Relaxed structures from a DFT study of P on Ga's site in GaN (P63mc)

They can include metastable forms, forms that only their symmetry keeps from distorting, and reference structures, such as a clean host or a free molecule. Many lattices were held, and may come from another functional. Learned potentials proposed many of the starting structures, and made any amorphous part.

A supercell with the defect (35 Ga, 36 N and 1 P atoms, charge +2), relaxed in r2SCAN:
72
Lattice="-7.9599 2.7574 5.1846 7.9599 -2.7574 5.1846 4.7759 8.2721 5.1846" pbc="T T T"
N -0.012 1.832 1.954
Ga -1.607 0.922 2.604
Ga 1.589 0.954 2.562
N 6.359 -1.834 4.541
N 1.584 0.914 4.504
N -3.184 3.682 4.537
N 3.209 3.708 4.549
N -1.638 0.922 4.556
N 4.772 0.922 4.556
N 0.009 3.673 4.551
Ga 4.756 -0.915 5.182
Ga -0.011 1.835 5.18
Ga 3.179 1.846 5.179
Ga 6.38 1.814 5.187
Ga -3.192 1.879 5.203
Ga -1.579 4.594 5.19
Ga 1.598 4.599 5.194
Ga 4.814 4.566 5.205
Ga 3.186 7.387 5.205
N 6.367 7.353 6.887
N -3.187 1.844 7.135
N 0.01 1.824 7.149
N 3.166 1.83 7.15
N 6.37 1.834 7.137
N -4.773 4.597 7.139
N -1.588 4.589 7.142
N 1.593 4.603 7.145
N 4.782 4.587 7.139
N 7.962 4.593 7.139
N 0.001 7.373 7.15
N 3.187 7.358 7.137
N 4.754 -0.926 7.152
Ga 1.59 0.89 7.747
Ga 4.748 6.415 7.746
Ga 7.986 6.418 7.747
Ga -0.029 9.207 7.75
Ga -1.591 0.92 7.773
Ga 4.777 0.924 7.767
Ga 7.962 0.924 7.784
Ga -3.177 3.684 7.792
Ga 0.008 3.673 7.774
Ga 3.174 3.674 7.779
Ga 6.374 3.664 7.792
Ga 9.563 3.67 7.781
Ga -4.775 6.448 7.778
Ga -1.586 6.427 7.767
Ga 1.588 6.438 7.779
N 0.024 3.636 9.73
N 3.169 3.653 9.735
N 6.379 3.676 9.741
N 9.592 3.684 9.735
N -1.58 6.421 9.722
N 4.775 6.435 9.689
N 7.946 6.44 9.687
N 1.574 6.464 9.735
N 1.59 0.679 9.806
N -2.975 9.306 9.807
N -0.21 9.309 9.807
Ga 6.362 7.352 10.334
Ga -0.032 1.818 10.39
Ga 3.213 1.826 10.389
Ga 1.587 4.599 10.376
Ga 4.778 4.59 10.365
Ga 7.971 4.601 10.365
Ga -0.028 7.332 10.391
Ga 3.183 7.352 10.372
P -1.593 10.108 10.369
N 1.591 4.596 12.325
N 4.781 4.611 12.335
N 3.202 7.346 12.34
N 6.366 7.353 12.282
Ga 4.804 6.447 12.934

A supercell with the defect (35 Ga, 36 N and 1 P atoms, charge +2), relaxed in HSE06:
72
Lattice="-7.9599 2.7574 5.1846 7.9599 -2.7574 5.1846 4.7759 8.2721 5.1846" pbc="T T T"
N -0.013 1.833 1.955
Ga -1.608 0.922 2.604
Ga 1.589 0.957 2.56
N 6.359 -1.834 4.543
N 1.584 0.914 4.503
N -3.183 3.682 4.539
N -1.638 0.922 4.556
N 4.773 0.922 4.556
N 0.01 3.674 4.552
N 3.209 3.708 4.55
Ga 4.756 -0.914 5.181
Ga -0.01 1.836 5.179
Ga 3.18 1.846 5.178
Ga 6.379 1.814 5.187
Ga -3.189 1.881 5.205
Ga -1.578 4.595 5.19
Ga 1.599 4.599 5.194
Ga 4.815 4.564 5.207
Ga 3.184 7.39 5.206
N 6.367 7.352 6.885
N -3.186 1.844 7.136
N 0.011 1.824 7.15
N 6.369 1.834 7.138
N -4.773 4.598 7.14
N -1.588 4.59 7.143
N 1.593 4.603 7.146
N 4.782 4.587 7.14
N 7.962 4.592 7.14
N 3.186 7.358 7.138
N 4.754 -0.926 7.153
N 3.166 1.829 7.15
N 0.001 7.373 7.15
Ga 1.59 0.889 7.742
Ga 4.744 6.413 7.745
Ga 7.989 6.417 7.745
Ga -0.03 9.207 7.745
Ga -1.59 0.919 7.773
Ga 4.777 0.924 7.768
Ga 7.961 0.925 7.784
Ga -3.176 3.684 7.792
Ga 0.008 3.672 7.774
Ga 3.173 3.672 7.778
Ga 6.373 3.664 7.792
Ga 9.565 3.67 7.78
Ga -4.774 6.449 7.778
Ga -1.586 6.428 7.767
Ga 1.586 6.437 7.779
N 0.023 3.635 9.732
N 3.169 3.651 9.736
N 6.379 3.677 9.741
N 9.593 3.684 9.736
N -1.58 6.421 9.724
N 4.774 6.436 9.688
N 7.946 6.44 9.686
N 1.573 6.463 9.737
N 1.589 0.678 9.808
N -2.974 9.307 9.808
N -0.21 9.31 9.808
Ga 6.362 7.352 10.331
Ga -0.035 1.819 10.392
Ga 3.217 1.826 10.391
Ga 1.587 4.597 10.376
Ga 4.778 4.59 10.364
Ga 7.97 4.601 10.363
Ga -0.028 7.329 10.393
Ga 3.181 7.353 10.37
P -1.593 10.108 10.368
N 1.592 4.596 12.326
N 4.782 4.611 12.336
N 3.203 7.346 12.34
N 6.366 7.353 12.281
Ga 4.805 6.447 12.929

A supercell with the defect (35 Ga, 36 N and 1 P atoms, charge +2), relaxed in PBEsol:
72
Lattice="-7.9599 2.7574 5.1846 7.9599 -2.7574 5.1846 4.7759 8.2721 5.1846" pbc="T T T"
N -0.013 1.833 1.954
Ga -1.607 0.922 2.604
Ga 1.589 0.956 2.563
N 6.358 -1.834 4.541
N 1.584 0.915 4.505
N -3.184 3.682 4.536
N 3.208 3.707 4.549
N -1.637 0.922 4.555
N 4.772 0.922 4.555
N 0.009 3.673 4.551
Ga 4.756 -0.915 5.182
Ga -0.011 1.835 5.18
Ga 3.179 1.845 5.18
Ga 6.379 1.814 5.187
Ga -3.19 1.879 5.204
Ga -1.579 4.594 5.191
Ga 1.598 4.598 5.195
Ga 4.814 4.564 5.206
Ga 3.184 7.388 5.205
N 6.367 7.353 6.895
N -3.186 1.844 7.135
N 0.01 1.824 7.149
N 3.167 1.831 7.15
N 6.37 1.834 7.137
N -4.773 4.598 7.139
N -1.588 4.589 7.142
N 1.593 4.603 7.145
N 4.782 4.586 7.139
N 7.962 4.592 7.14
N 0.001 7.372 7.149
N 3.186 7.358 7.137
N 4.755 -0.926 7.152
Ga 1.59 0.891 7.745
Ga 4.747 6.413 7.747
Ga 7.988 6.417 7.748
Ga -0.028 9.206 7.747
Ga -1.59 0.919 7.773
Ga 4.777 0.924 7.768
Ga 7.962 0.925 7.784
Ga -3.176 3.684 7.792
Ga 0.008 3.673 7.774
Ga 3.174 3.674 7.779
Ga 6.374 3.664 7.792
Ga 9.564 3.67 7.781
Ga -4.774 6.448 7.778
Ga -1.586 6.427 7.767
Ga 1.587 6.437 7.779
N 0.023 3.637 9.73
N 3.169 3.654 9.735
N 6.379 3.677 9.74
N 9.591 3.683 9.735
N -1.58 6.42 9.722
N 4.774 6.435 9.69
N 7.947 6.44 9.688
N 1.575 6.463 9.735
N 1.589 0.687 9.803
N -2.981 9.302 9.804
N -0.203 9.306 9.803
Ga 6.362 7.352 10.333
Ga -0.034 1.82 10.391
Ga 3.214 1.827 10.39
Ga 1.586 4.598 10.376
Ga 4.778 4.59 10.365
Ga 7.971 4.601 10.365
Ga -0.027 7.33 10.392
Ga 3.182 7.352 10.372
P -1.593 10.108 10.369
N 1.591 4.596 12.325
N 4.782 4.61 12.335
N 3.202 7.346 12.339
N 6.367 7.353 12.282
Ga 4.804 6.446 12.932

A supercell with the defect (35 Ga, 36 N and 1 P atoms, charge +2), relaxed in RPBE:
72
Lattice="-7.9599 2.7574 5.1846 7.9599 -2.7574 5.1846 4.7759 8.2721 5.1846" pbc="T T T"
N -0.012 1.832 1.954
Ga -1.606 0.921 2.604
Ga 1.589 0.953 2.563
N 6.358 -1.834 4.54
N 1.584 0.914 4.505
N -3.185 3.682 4.535
N 3.208 3.709 4.549
N -1.638 0.921 4.556
N 4.772 0.922 4.556
N 0.009 3.672 4.551
Ga 4.756 -0.915 5.183
Ga -0.012 1.834 5.18
Ga 3.178 1.847 5.18
Ga 6.381 1.814 5.186
Ga -3.193 1.878 5.203
Ga -1.58 4.593 5.19
Ga 1.597 4.598 5.194
Ga 4.814 4.566 5.204
Ga 3.186 7.386 5.203
N 6.367 7.353 6.892
N -3.187 1.844 7.135
N 0.01 1.824 7.149
N 6.37 1.834 7.136
N -4.773 4.597 7.139
N -1.589 4.589 7.142
N 1.593 4.603 7.145
N 4.783 4.587 7.139
N 7.962 4.593 7.139
N 3.188 7.358 7.137
N 4.755 -0.926 7.153
N 3.166 1.831 7.15
N 0.002 7.373 7.15
Ga 1.59 0.891 7.748
Ga 4.75 6.414 7.747
Ga 7.985 6.419 7.748
Ga -1.592 0.92 7.772
Ga 4.777 0.925 7.766
Ga 7.962 0.924 7.784
Ga -3.177 3.684 7.793
Ga 0.008 3.673 7.773
Ga 3.174 3.675 7.778
Ga 6.374 3.664 7.792
Ga 9.563 3.67 7.781
Ga -4.775 6.448 7.778
Ga -1.585 6.427 7.765
Ga 1.589 6.438 7.779
Ga -0.028 9.206 7.751
N 0.025 3.636 9.729
N 3.168 3.654 9.735
N 6.379 3.677 9.741
N 9.593 3.683 9.735
N -1.579 6.421 9.721
N 4.775 6.435 9.69
N 7.946 6.44 9.687
N 1.575 6.465 9.735
N 1.589 0.684 9.805
N -2.979 9.304 9.805
N -0.206 9.307 9.805
Ga 6.362 7.352 10.335
Ga -0.032 1.819 10.389
Ga 3.211 1.827 10.388
Ga 1.586 4.6 10.375
Ga 4.778 4.59 10.366
Ga 7.972 4.601 10.365
Ga -0.026 7.333 10.39
Ga 3.184 7.351 10.373
P -1.593 10.108 10.369
N 1.59 4.596 12.324
N 4.781 4.61 12.336
N 3.202 7.346 12.34
N 6.367 7.353 12.283
Ga 4.804 6.446 12.935
